Relaxed point defects in Mg2InN (P63/mmc)

Each is one defect in a periodic cell, named by the atoms that it adds and removes. Nearby atoms may have rearranged, and its site needn't be the most stable one. Unless it was free, the lattice is the bulk crystal's, which may come from another functional.

One Mg vacancy (In18Mg35N18), relaxed in r2SCAN:
71
Lattice="-9.6328 0 0 4.8164 -8.3422 0 0 0 15.2105" pbc="T T T"
N -3.21 -5.561 0.012
N 3.21 -5.561 0.012
N 0 -0.001 0.012
Mg -3.208 -7.417 1.035
Mg 0 -7.415 1.025
Mg 3.208 -7.417 1.035
Mg -4.816 -4.631 1.035
Mg -1.592 -4.627 1.03
Mg 1.592 -4.627 1.03
Mg -6.422 -1.854 1.025
Mg -3.211 -1.854 1.025
Mg 0 -1.87 1.03
In -4.816 -6.488 3.793
In -1.599 -6.512 3.777
In 1.599 -6.512 3.777
In -6.405 -3.69 3.777
In -3.228 -3.69 3.777
In 0 -3.708 3.786
In -8.004 -0.921 3.777
In -4.816 -0.927 3.848
In -1.629 -0.921 3.777
Mg -1.538 -4.596 6.54
Mg 1.538 -4.596 6.54
Mg 0 -1.931 6.54
Mg 0 -7.419 6.647
Mg -6.419 -1.852 6.647
Mg -3.214 -1.852 6.647
Mg -3.303 -7.362 6.711
Mg 3.303 -7.362 6.711
Mg -4.816 -4.741 6.711
N -3.096 -5.495 7.444
N 3.096 -5.495 7.444
N 0 -0.133 7.444
N 0 -5.554 7.629
N -1.599 -2.785 7.629
N 1.599 -2.785 7.629
N -1.617 -8.336 7.67
N 1.617 -8.336 7.67
N -4.816 -2.794 7.67
Mg -1.646 -6.434 8.602
Mg 1.646 -6.434 8.602
Mg -6.448 -3.77 8.602
Mg -3.185 -3.77 8.602
Mg 0 -3.708 8.65
Mg -8.095 -0.919 8.602
Mg -1.538 -0.919 8.602
Mg -4.816 -0.927 8.691
In -3.217 -7.412 11.421
In 0 -7.423 11.445
In 3.217 -7.412 11.421
In -1.637 -4.653 11.408
In 1.637 -4.653 11.408
In -4.816 -4.641 11.421
In -6.415 -1.85 11.445
In -3.218 -1.85 11.445
In 0 -1.817 11.408
Mg -4.816 -6.488 14.203
Mg -1.606 -6.482 14.184
Mg 1.606 -6.482 14.184
Mg -6.427 -3.711 14.184
Mg -3.206 -3.711 14.184
Mg 0 -3.708 14.16
Mg -8.033 -0.93 14.184
Mg -4.816 -0.927 14.179
Mg -1.6 -0.93 14.184
N -1.608 -8.341 15.209
N 1.608 -8.341 15.209
N 0 -5.56 15.202
N -4.816 -2.783 15.209
N -1.605 -2.781 15.202
N 1.605 -2.781 15.202

One N vacancy (In18Mg36N17), relaxed in r2SCAN:
71
Lattice="-9.6328 0 0 4.8164 -8.3422 0 0 0 15.2105" pbc="T T T"
N -3.22 -5.578 0
N 3.22 -5.578 0
N -4.816 -2.781 0.012
N -1.596 -2.764 0
N 1.596 -2.764 0
N -6.441 0 0
N -3.192 0 0
Mg 0 -7.405 1.04
Mg -1.596 -4.64 1.04
Mg 1.596 -4.64 1.04
Mg -4.816 -4.644 1.056
Mg -6.43 -1.849 1.056
Mg -3.203 -1.849 1.056
Mg -3.083 -7.342 1.154
Mg 3.083 -7.342 1.154
Mg 0 -2.001 1.154
In -4.816 -6.471 3.783
In -1.596 -6.483 3.811
In 1.596 -6.483 3.811
In -6.425 -3.71 3.795
In -3.208 -3.71 3.795
In 0 -3.718 3.811
In -8.012 -0.936 3.783
In -4.816 -0.923 3.795
In -1.621 -0.936 3.783
Mg -3.205 -7.412 6.575
Mg 0 -7.416 6.57
Mg 3.205 -7.412 6.575
Mg -4.816 -4.631 6.578
Mg -1.606 -4.634 6.57
Mg 1.606 -4.634 6.57
Mg -6.419 -1.856 6.578
Mg -3.214 -1.856 6.578
Mg 0 -1.86 6.575
N -3.211 -5.562 7.605
N 0 -5.561 7.603
N 3.211 -5.562 7.605
N -4.816 -2.781 7.608
N -1.605 -2.781 7.605
N 1.605 -2.781 7.605
N -6.422 0 7.605
N -3.211 0 7.605
N 0 0 7.605
Mg -4.816 -6.482 8.635
Mg -1.602 -6.486 8.632
Mg 1.602 -6.486 8.632
Mg -6.422 -3.708 8.641
Mg -3.21 -3.708 8.641
Mg 0 -3.711 8.632
Mg -8.022 -0.93 8.635
Mg -4.816 -0.926 8.641
Mg -1.611 -0.93 8.635
In -3.196 -7.407 11.428
In 0 -7.419 11.415
In 3.196 -7.407 11.428
In -4.816 -4.624 11.4
In -1.609 -4.633 11.415
In 1.609 -4.633 11.415
In -6.413 -1.859 11.4
In -3.22 -1.859 11.4
In 0 -1.871 11.428
Mg -4.816 -6.341 14.057
Mg -7.899 -1.001 14.057
Mg -1.733 -1.001 14.057
Mg -1.614 -6.493 14.154
Mg 1.614 -6.493 14.154
Mg -6.413 -3.702 14.171
Mg -3.22 -3.702 14.171
Mg 0 -3.698 14.154
Mg -4.816 -0.937 14.171
N 0 -5.561 15.199
